Relaxed crystal structures

TaSiS (P4/nmm), relaxed in r2SCAN:
{"group": "P4/nmm", "origin": 2, "cell": {"a": 3.43, "c": 7.938}, "sites": [["Ta", "2c", 0.25, 0.25, 0.2497], ["Si", "2a", 0.75, 0.25, 0], ["S", "2c", 0.25, 0.25, 0.6254]]}

NbWS (P4/nmm), relaxed in r2SCAN:
{"group": "P4/nmm", "origin": 2, "cell": {"a": 3.279, "c": 9.448}, "sites": [["W", "2c", 0.25, 0.25, 0.0752], ["Nb", "2c", 0.25, 0.25, 0.7461], ["S", "2c", 0.25, 0.25, 0.3573]]}

TiWS (P4/nmm), relaxed in r2SCAN:
{"group": "P4/nmm", "origin": 2, "cell": {"a": 3.243, "c": 9.363}, "sites": [["W", "2c", 0.25, 0.25, 0.0762], ["Ti", "2c", 0.25, 0.25, 0.7456], ["S", "2c", 0.25, 0.25, 0.3485]]}

ScAsS (P4/nmm), relaxed in PBEsol:
{"group": "P4/nmm", "origin": 2, "cell": {"a": 3.644, "c": 7.952}, "sites": [["Sc", "2c", 0.25, 0.25, 0.2916], ["As", "2a", 0.75, 0.25, 0], ["S", "2c", 0.25, 0.25, 0.6238]]}

LuSiS (P4/nmm), relaxed in r2SCAN:
{"group": "P4/nmm", "origin": 2, "cell": {"a": 3.621, "c": 8.65}, "sites": [["Lu", "2c", 0.25, 0.25, 0.289], ["Si", "2a", 0.75, 0.25, 0], ["S", "2c", 0.25, 0.25, 0.6218]]}

ScSiS (P4/nmm), relaxed in r2SCAN:
{"group": "P4/nmm", "origin": 2, "cell": {"a": 3.524, "c": 8.378}, "sites": [["Sc", "2c", 0.25, 0.25, 0.29], ["Si", "2a", 0.75, 0.25, 0], ["S", "2c", 0.25, 0.25, 0.6233]]}

ThHS (P4/nmm), relaxed in PBEsol:
{"group": "P4/nmm", "origin": 2, "cell": {"a": 4.018, "c": 5.913}, "sites": [["Th", "2c", 0.25, 0.25, 0.2154], ["H", "2a", 0.75, 0.25, 0], ["S", "2c", 0.25, 0.25, 0.6951]]}
